Relaxed structures from a DFT study of a free-standing (-111) film of 8 cation layers cut from monoclinic (P21/c) Hf0.5Zr0.5O2; Hf and Zr in alternate planes, in-plane lattice relaxed, with areas as cut, bare

They can include metastable forms, forms that only their symmetry keeps from distorting, and reference structures, such as a clean host or a free molecule. Many lattices were held, and may come from another functional. Learned potentials proposed many of the starting structures, and made any amorphous part.

A film (16 Hf, 64 O and 16 Zr atoms), relaxed in r2SCAN+rVV10 with the lattice free:
96
Lattice="6.665 0.0077 0 3.2167 6.5243 0 0 0 38.6" pbc="T T F"
O 8.426 4.353 6.99
O 5.517 3.495 7.426
O 0.28 0.158 7.531
O 3.377 2.283 7.805
Zr 3.522 4.427 7.848
Hf 5.354 1.548 8.156
O 7.244 6.469 8.239
Zr 2.07 0.837 8.422
Hf 7.086 4.421 8.454
O 7.279 2.291 8.935
O 5.129 5.373 9.145
O 2.366 4.453 9.491
O 5.075 1.887 10.113
O 2.356 1.132 10.505
O 6.837 4.227 10.73
Zr 7.049 2.054 11.054
O 3.404 6.51 11.115
Hf 5.342 5.608 11.278
Zr 8.78 4.969 11.471
O 4.076 4.057 11.655
Hf 3.831 2.038 11.756
O 7.273 6.392 12.038
O 1.893 2.932 12.282
O 5.755 2.098 12.636
O 5.099 6.088 13.292
O 9.016 5.257 13.681
O 3.593 1.831 13.9
Zr 7.045 6.159 14.2
O 6.844 4.113 14.264
Hf 2.113 3.245 14.473
Zr 5.554 2.571 14.642
O 0.847 1.678 14.814
Hf 3.836 6.171 14.894
O 4.057 3.995 15.205
O 5.332 0.559 15.435
O 5.768 6.211 15.801
O 1.878 3.706 16.458
O 5.802 2.876 16.846
O 3.595 5.97 17.056
O 3.627 1.731 17.416
Zr 3.835 3.78 17.369
Hf 5.563 0.865 17.625
Zr 2.341 0.188 17.793
O 7.515 5.826 17.98
Hf 7.281 3.796 18.065
O 0.842 1.611 18.363
O 5.333 4.7 18.6
O 2.552 3.826 18.965
O 5.327 1.331 19.613
O 2.586 0.491 20.005
O 7.043 3.594 20.22
Zr 7.285 1.402 20.524
O 3.628 5.871 20.58
Hf 5.565 5.007 20.789
Zr 2.342 4.328 20.96
O 4.299 3.442 21.142
Hf 4.066 1.411 21.222
O 7.508 5.759 21.527
O 2.116 2.315 21.761
O 6.001 1.453 22.12
O 5.328 5.466 22.775
O 2.586 4.629 23.171
O 3.828 1.21 23.378
Zr 7.28 5.543 23.696
O 7.08 3.495 23.754
Hf 2.35 2.621 23.945
Zr 5.792 1.948 24.113
O 1.08 1.058 24.291
Hf 4.072 5.554 24.387
O 4.292 3.373 24.685
O 8.784 6.465 24.924
O 5.995 5.602 25.283
O 2.128 3.041 25.95
O 6.027 2.256 26.326
O 3.828 5.333 26.542
Zr 4.069 3.149 26.834
O 3.856 1.115 26.92
Hf 5.794 0.229 27.109
Zr 5.776 6.113 27.306
O 7.735 5.182 27.431
Hf 7.524 3.139 27.547
O 1.046 0.973 27.857
O 5.564 4.053 28.101
O 2.805 3.293 28.478
O 5.519 0.658 29.095
O 5.999 6.326 29.446
O 7.279 2.906 29.663
Zr 0.787 0.75 30.185
Hf 5.831 4.338 30.151
O 3.915 5.204 30.423
Zr 2.552 3.621 30.459
Hf 4.346 0.727 30.705
O 4.551 2.84 30.705
O 7.572 5.046 31.075
O 2.407 1.668 31.19
O 6.107 0.802 31.61
